Relaxed structures: Fd-3m Gd2Sn2O7(110) on F-43m GaP(110)

1 cell of Gd2Sn2O7(110) on 4 of GaP(110), with [1-10] along [1-10]; the film is strained by +4.2% and +4.2% in the plane and −2.6% along its normal. The learned potential PET-MAD placed the film on the substrate, for up to three pairs of terminations. DFT then relaxed up to 6 Å on each side of the interface, with the rest of the substrate held and the rest of the film rigid, and the same atoms of each slab alone.

The interface (40 Ga, 20 Gd, 70 O, 40 P and 20 Sn atoms), relaxed in r2SCAN+rVV10:
190
Lattice="7.6854 0 0 0 10.8689 0 0 0 51.2" pbc="T T F"
P 3.837 1.202 6.81
P 7.679 1.202 6.81
P 3.837 6.637 6.81
P 7.679 6.637 6.81
Ga 1.916 2.338 7.41
Ga 5.758 2.338 7.41
Ga 1.916 7.773 7.41
Ga 5.758 7.773 7.41
Ga -0.001 0.001 8.86
Ga 3.842 0.001 8.86
P 1.919 4.078 8.946
P 5.762 4.078 8.946
Ga -0.001 5.435 8.86
Ga 3.842 5.435 8.86
P 1.919 9.512 8.946
P 5.762 9.512 8.946
P -0.001 1.336 10.837
P 3.842 1.336 10.837
P -0.001 6.77 10.837
P 3.842 6.77 10.837
Ga 1.922 2.704 10.874
Ga 5.765 2.704 10.874
Ga 1.922 8.138 10.874
Ga 5.765 8.138 10.874
Ga 0 0 12.773
Ga 3.843 0 12.773
P 1.921 4.076 12.773
P 5.764 4.076 12.773
Ga 0 5.434 12.773
Ga 3.843 5.434 12.773
P 1.921 9.51 12.773
P 5.764 9.51 12.773
P 0 1.359 14.694
P 3.843 1.359 14.694
Ga 1.921 2.717 14.694
Ga 5.764 2.717 14.694
P 0 6.793 14.694
P 3.843 6.793 14.694
Ga 1.921 8.152 14.694
Ga 5.764 8.152 14.694
Ga 0 0 16.616
Ga 3.843 0 16.616
P 1.921 4.076 16.616
P 5.764 4.076 16.616
Ga 0 5.434 16.616
Ga 3.843 5.434 16.616
P 1.921 9.51 16.616
P 5.764 9.51 16.616
P 0 1.359 18.537
P 3.843 1.359 18.537
Ga 1.921 2.717 18.537
Ga 5.764 2.717 18.537
P 0 6.793 18.537
P 3.843 6.793 18.537
Ga 1.921 8.152 18.537
Ga 5.764 8.152 18.537
Ga 3.854 0.013 20.448
Ga 7.674 0.013 20.448
P 1.921 9.525 20.445
P 5.764 4.046 20.496
P 1.921 4.073 20.468
Ga 3.852 5.419 20.471
Ga 7.676 5.419 20.471
P 5.764 9.501 20.455
P 0.007 1.455 22.348
P 3.836 1.454 22.348
Ga 1.921 8.038 22.26
Ga 5.764 8.055 22.318
P 0.002 6.718 22.441
P 3.841 6.718 22.443
Ga 1.922 2.84 22.496
Ga 5.764 2.856 22.582
Ga 0.016 10.586 23.814
Ga 3.826 10.585 23.815
P 5.764 9.477 24.249
P 1.921 9.347 24.258
Ga 0.056 5.274 24.401
Ga 3.786 5.273 24.403
P 1.921 3.874 24.555
P 5.764 4.005 24.615
O 0.192 6.393 25.962
O 3.648 6.39 25.968
Sn 1.92 7.643 26.317
Gd 5.763 7.812 26.556
O 0.27 8.866 26.849
O 3.572 8.874 26.837
O 1.917 6.741 28.125
O 5.764 9.54 28.143
O 5.76 3.514 28.157
Gd 3.86 4.909 28.209
Gd 7.662 4.901 28.214
O 5.764 6.378 28.214
O 1.915 0.174 28.31
O 1.92 3.807 28.316
Sn 0.066 10.174 28.319
Sn 3.777 10.188 28.304
O 4.167 0.924 29.452
O 7.338 0.882 29.506
Gd 1.944 2.193 29.785
Sn 5.758 2.283 29.791
O 3.586 8.894 29.82
O 0.239 8.889 29.851
Sn 1.916 7.545 29.974
Gd 5.769 7.515 30.095
O 7.412 3.491 30.245
O 0.312 6.215 30.233
O 3.521 6.212 30.225
O 4.102 3.486 30.254
O 1.891 0.762 31.717
O 5.788 1.283 31.661
O 5.756 5.8 31.745
O 1.912 3.97 31.812
Sn 0.015 4.846 31.756
Sn 3.809 4.851 31.755
O 1.971 8.495 31.754
O 5.729 9.042 31.811
Gd 3.759 10.264 31.817
Gd 7.587 10.427 31.767
O 4.149 3.508 33.261
O 7.352 3.509 33.263
O 0.304 6.235 33.263
O 3.51 6.236 33.26
Gd 1.906 2.152 33.539
Sn 5.75 2.153 33.537
Sn 1.907 7.59 33.535
Gd 5.751 7.592 33.536
O 4.15 0.797 33.81
O 7.355 0.801 33.811
O 0.303 8.944 33.808
O 3.509 8.944 33.809
O 1.908 0.394 35.329
O 5.749 3.112 35.331
O 1.908 3.543 35.33
Gd 3.831 4.872 35.33
Gd 7.67 4.872 35.331
O 5.75 6.2 35.332
O 1.908 6.633 35.33
O 5.751 9.348 35.332
Sn 3.829 10.306 35.332
Sn 7.673 10.305 35.331
O 7.353 0.801 36.85
O 4.147 0.801 36.853
O 0.307 8.943 36.851
O 3.509 8.943 36.853
Gd 1.908 2.157 37.126
Sn 5.75 2.155 37.125
Sn 1.908 7.587 37.127
Gd 5.748 7.587 37.129
O 4.146 3.51 37.398
O 7.352 3.509 37.399
O 0.307 6.232 37.4
O 3.512 6.235 37.401
O 1.907 0.765 38.922
O 5.751 1.198 38.92
O 1.909 3.914 38.922
Sn 3.83 4.871 38.921
Sn 7.672 4.871 38.922
O 5.75 5.828 38.919
O 1.906 8.546 38.921
O 5.751 8.978 38.92
Gd 3.828 10.307 38.921
Gd 7.673 10.306 38.92
O 4.12 3.471 40.405
O 7.38 3.472 40.407
O 0.268 6.243 40.399
O 3.545 6.242 40.398
Gd 5.75 7.498 40.564
Sn 1.907 7.559 40.644
Gd 1.908 2.23 40.839
Sn 5.75 2.24 40.88
O 0.228 8.887 40.891
O 3.587 8.886 40.891
O 4.198 0.821 41.178
O 7.301 0.822 41.179
O 1.906 3.773 42.342
O 1.908 0.2 42.367
Gd 3.825 4.913 42.44
Gd 7.672 4.912 42.439
O 5.748 6.362 42.408
O 1.907 6.608 42.369
O 5.748 3.484 42.546
Sn 0.068 10.161 42.452
Sn 3.75 10.16 42.452
O 5.751 9.484 42.699
O 0.368 8.913 44
O 3.446 8.914 44.002
Gd 5.755 7.576 44.099
Sn 1.907 7.438 44.161
O 0.138 6.344 44.399
O 3.675 6.341 44.401

The strained slab of Fd-3m Gd2Sn2O7(110) alone (20 Gd, 70 O and 20 Sn atoms), relaxed in r2SCAN+rVV10:
110
Lattice="7.6854 0 0 0 10.8689 0 0 0 32" pbc="T T F"
O 0.168 6.373 6.901
O 3.666 6.374 6.908
Sn 1.916 7.474 7.152
Gd 5.768 7.656 7.185
O 0.371 8.931 7.332
O 3.452 8.94 7.322
O 5.756 9.525 8.6
O 5.759 3.559 8.773
O 1.92 3.798 8.915
Gd 0.002 4.966 8.865
Gd 3.831 4.978 8.858
O 5.763 6.424 8.898
Sn 0.067 10.158 8.886
Sn 3.76 10.169 8.874
O 1.907 0.181 8.966
O 1.912 6.684 8.958
O 4.187 0.905 10.042
O 7.301 0.85 10.107
Gd 1.956 2.194 10.408
Sn 5.757 2.291 10.402
O 0.223 8.895 10.447
O 3.595 8.905 10.429
Sn 1.913 7.574 10.713
Gd 5.765 7.496 10.797
O 4.095 3.465 10.911
O 7.413 3.471 10.905
O 3.544 6.248 10.944
O 0.287 6.248 10.953
O 5.771 1.277 12.304
O 1.897 0.781 12.355
Sn 0.011 4.833 12.417
Sn 3.812 4.838 12.416
O 5.755 5.782 12.424
O 1.953 8.569 12.432
Gd 7.592 10.445 12.393
O 1.912 3.973 12.467
O 5.735 9.052 12.466
Gd 3.791 10.314 12.453
O 4.15 3.509 13.92
O 7.352 3.51 13.922
O 0.304 6.236 13.922
O 3.511 6.237 13.919
Gd 1.906 2.153 14.198
Sn 5.751 2.153 14.196
Sn 1.908 7.591 14.195
Gd 5.751 7.592 14.195
O 4.15 0.798 14.469
O 7.355 0.802 14.471
O 0.303 8.945 14.467
O 3.509 8.945 14.468
O 1.908 0.395 15.988
O 5.749 3.113 15.99
O 1.908 3.544 15.989
Gd 3.831 4.873 15.989
Gd 7.671 4.873 15.99
O 5.75 6.2 15.991
O 1.908 6.634 15.99
O 5.751 9.349 15.991
Sn 3.829 10.306 15.991
Sn 7.673 10.306 15.99
O 4.147 0.801 17.512
O 7.353 0.802 17.509
O 0.307 8.943 17.51
O 3.51 8.944 17.512
Gd 1.908 2.158 17.785
Sn 5.75 2.156 17.785
Sn 1.908 7.588 17.786
Gd 5.748 7.588 17.788
O 4.146 3.511 18.057
O 7.352 3.51 18.058
O 0.307 6.232 18.059
O 3.512 6.236 18.061
O 1.907 0.766 19.581
O 5.751 1.199 19.58
O 1.909 3.915 19.581
Sn 3.83 4.872 19.58
Sn 7.672 4.872 19.581
O 5.751 5.829 19.578
O 1.907 8.547 19.58
O 5.751 8.979 19.579
Gd 3.828 10.307 19.58
Gd 7.674 10.307 19.579
O 4.12 3.472 21.064
O 7.381 3.472 21.067
O 0.269 6.244 21.058
O 3.546 6.243 21.057
Gd 5.75 7.499 21.223
Sn 1.908 7.56 21.303
Gd 1.908 2.231 21.498
Sn 5.75 2.24 21.54
O 0.228 8.888 21.55
O 3.587 8.887 21.55
O 4.199 0.822 21.837
O 7.301 0.823 21.839
O 1.908 0.2 23.027
O 1.906 3.774 23.001
O 1.907 6.609 23.029
Gd 3.825 4.914 23.099
Gd 7.672 4.913 23.098
O 5.748 6.363 23.067
Sn 0.068 10.161 23.111
Sn 3.75 10.161 23.111
O 5.749 3.485 23.205
O 5.751 9.485 23.358
O 0.368 8.914 24.66
O 3.447 8.915 24.661
Sn 1.908 7.439 24.82
Gd 5.755 7.577 24.759
O 0.138 6.345 25.058
O 3.675 6.341 25.06
